Relaxed structures from a DFT study of Y on W's site in W (Im-3m)

They can include metastable forms and reference structures, such as a clean host or a free molecule. Learned potentials proposed many of the starting structures, and made any amorphous part.

A periodic cell (W215Y), relaxed in r2SCAN:
216
Lattice="-9.507 9.507 9.507 9.507 -9.507 9.507 9.507 9.507 -9.507" pbc="T T T"
W 7.879 7.879 -7.879
W 6.339 6.339 -6.339
W 9.507 6.327 -6.327
W 6.327 9.507 -6.327
W 4.753 4.753 -4.753
W 7.924 4.753 -4.753
W 11.09 4.753 -4.753
W 4.753 7.924 -4.753
W 4.753 11.09 -4.753
W 7.921 7.921 -4.737
W 3.168 3.168 -3.168
W 6.337 3.169 -3.169
W 9.507 3.168 -3.168
W 12.677 3.169 -3.169
W 3.169 6.337 -3.169
W 6.338 6.338 -3.17
W 9.507 6.337 -3.165
W 3.168 9.507 -3.168
W 6.337 9.507 -3.165
W 3.169 12.677 -3.169
W 1.628 1.628 -1.628
W 4.77 1.586 -1.586
W 7.926 1.585 -1.585
W 11.088 1.585 -1.585
W 14.244 1.586 -1.586
W 1.586 4.77 -1.586
W 4.754 4.754 -1.583
W 7.923 4.753 -1.584
W 11.091 4.753 -1.584
W 1.585 7.926 -1.585
W 4.753 7.923 -1.584
W 7.922 7.922 -1.581
W 1.585 11.088 -1.585
W 4.753 11.091 -1.584
W 1.586 14.244 -1.586
Y 0 0 0
W 3.195 0 0
W 6.347 0 0
W 9.507 0 0
W 12.667 0 0
W 15.819 0 0
W 0 3.195 0
W 3.18 3.18 0
W 6.342 3.17 0
W 9.507 3.17 0
W 12.672 3.17 0
W 0 6.347 0
W 3.17 6.342 0
W 6.339 6.339 0
W 9.507 6.337 0
W 0 9.507 0
W 3.17 9.507 0
W 6.337 9.507 0
W 0 12.667 0
W 3.17 12.672 0
W 0 15.819 0
W 1.628 -1.628 1.628
W 4.77 -1.586 1.586
W 7.926 -1.585 1.585
W 11.088 -1.585 1.585
W 14.244 -1.586 1.586
W -1.628 1.628 1.628
W 1.628 1.628 1.628
W 4.77 1.586 1.586
W 7.926 1.585 1.585
W 11.088 1.585 1.585
W 14.244 1.586 1.586
W -1.586 4.77 1.586
W 1.586 4.77 1.586
W 4.754 4.754 1.583
W 7.923 4.753 1.584
W 11.091 4.753 1.584
W -1.585 7.926 1.585
W 1.585 7.926 1.585
W 4.753 7.923 1.584
W 7.922 7.922 1.581
W -1.585 11.088 1.585
W 1.585 11.088 1.585
W 4.753 11.091 1.584
W -1.586 14.244 1.586
W 1.586 14.244 1.586
W 3.168 -3.168 3.168
W 6.337 -3.169 3.169
W 9.507 -3.168 3.168
W 12.677 -3.169 3.169
W 0 0 3.195
W 3.18 0 3.18
W 6.342 0 3.17
W 9.507 0 3.17
W 12.672 0 3.17
W -3.168 3.168 3.168
W 0 3.18 3.18
W 3.168 3.168 3.168
W 6.337 3.169 3.169
W 9.507 3.168 3.168
W 12.677 3.169 3.169
W -3.169 6.337 3.169
W 0 6.342 3.17
W 3.169 6.337 3.169
W 6.338 6.338 3.17
W 9.507 6.337 3.165
W -3.168 9.507 3.168
W 0 9.507 3.17
W 3.168 9.507 3.168
W 6.337 9.507 3.165
W -3.169 12.677 3.169
W 0 12.672 3.17
W 3.169 12.677 3.169
W 7.921 7.921 4.737
W 4.753 -4.753 4.753
W 7.924 -4.753 4.753
W 11.09 -4.753 4.753
W 1.586 -1.586 4.77
W 4.754 -1.583 4.754
W 7.923 -1.584 4.753
W 11.091 -1.584 4.753
W -1.586 1.586 4.77
W 1.586 1.586 4.77
W 4.754 1.583 4.754
W 7.923 1.584 4.753
W 11.091 1.584 4.753
W -4.753 4.753 4.753
W -1.583 4.754 4.754
W 1.583 4.754 4.754
W 4.753 4.753 4.753
W 7.924 4.753 4.753
W 11.09 4.753 4.753
W -4.753 7.924 4.753
W -1.584 7.923 4.753
W 1.584 7.923 4.753
W 4.753 7.924 4.753
W -4.753 11.09 4.753
W -1.584 11.091 4.753
W 1.584 11.091 4.753
W 4.753 11.09 4.753
W 6.339 -6.339 6.339
W 9.507 -6.327 6.327
W 3.169 -3.169 6.337
W 6.338 -3.17 6.338
W 9.507 -3.165 6.337
W 0 0 6.347
W 3.17 0 6.342
W 6.339 0 6.339
W 9.507 0 6.337
W -3.169 3.169 6.337
W 0 3.17 6.342
W 3.169 3.169 6.337
W 6.338 3.17 6.338
W 9.507 3.165 6.337
W -6.339 6.339 6.339
W -3.17 6.338 6.338
W 0 6.339 6.339
W 3.17 6.338 6.338
W 6.339 6.339 6.339
W 9.507 6.327 6.327
W -6.327 9.507 6.327
W -3.165 9.507 6.337
W 0 9.507 6.337
W 3.165 9.507 6.337
W 6.327 9.507 6.327
W 7.879 -7.879 7.879
W 4.753 -4.753 7.924
W 7.921 -4.737 7.921
W 1.585 -1.585 7.926
W 4.753 -1.584 7.923
W 7.922 -1.581 7.922
W -1.585 1.585 7.926
W 1.585 1.585 7.926
W 4.753 1.584 7.923
W 7.922 1.581 7.922
W 7.921 4.737 7.921
W -4.753 4.753 7.924
W -1.584 4.753 7.923
W 1.584 4.753 7.923
W 4.753 4.753 7.924
W -7.879 7.879 7.879
W -4.737 7.921 7.921
W -1.581 7.922 7.922
W 1.581 7.922 7.922
W 4.737 7.921 7.921
W 7.879 7.879 7.879
W 6.327 -6.327 9.507
W 3.168 -3.168 9.507
W 6.337 -3.165 9.507
W 0 0 9.507
W 3.17 0 9.507
W 6.337 0 9.507
W -3.168 3.168 9.507
W 0 3.17 9.507
W 3.168 3.168 9.507
W 6.337 3.165 9.507
W -6.327 6.327 9.507
W -3.165 6.337 9.507
W 0 6.337 9.507
W 3.165 6.337 9.507
W 6.327 6.327 9.507
W 4.753 -4.753 11.09
W 1.585 -1.585 11.088
W 4.753 -1.584 11.091
W -1.585 1.585 11.088
W 1.585 1.585 11.088
W 4.753 1.584 11.091
W -4.753 4.753 11.09
W -1.584 4.753 11.091
W 1.584 4.753 11.091
W 4.753 4.753 11.09
W 3.169 -3.169 12.677
W 0 0 12.667
W 3.17 0 12.672
W -3.169 3.169 12.677
W 0 3.17 12.672
W 3.169 3.169 12.677
W 1.586 -1.586 14.244
W -1.586 1.586 14.244
W 1.586 1.586 14.244
W 0 0 15.819
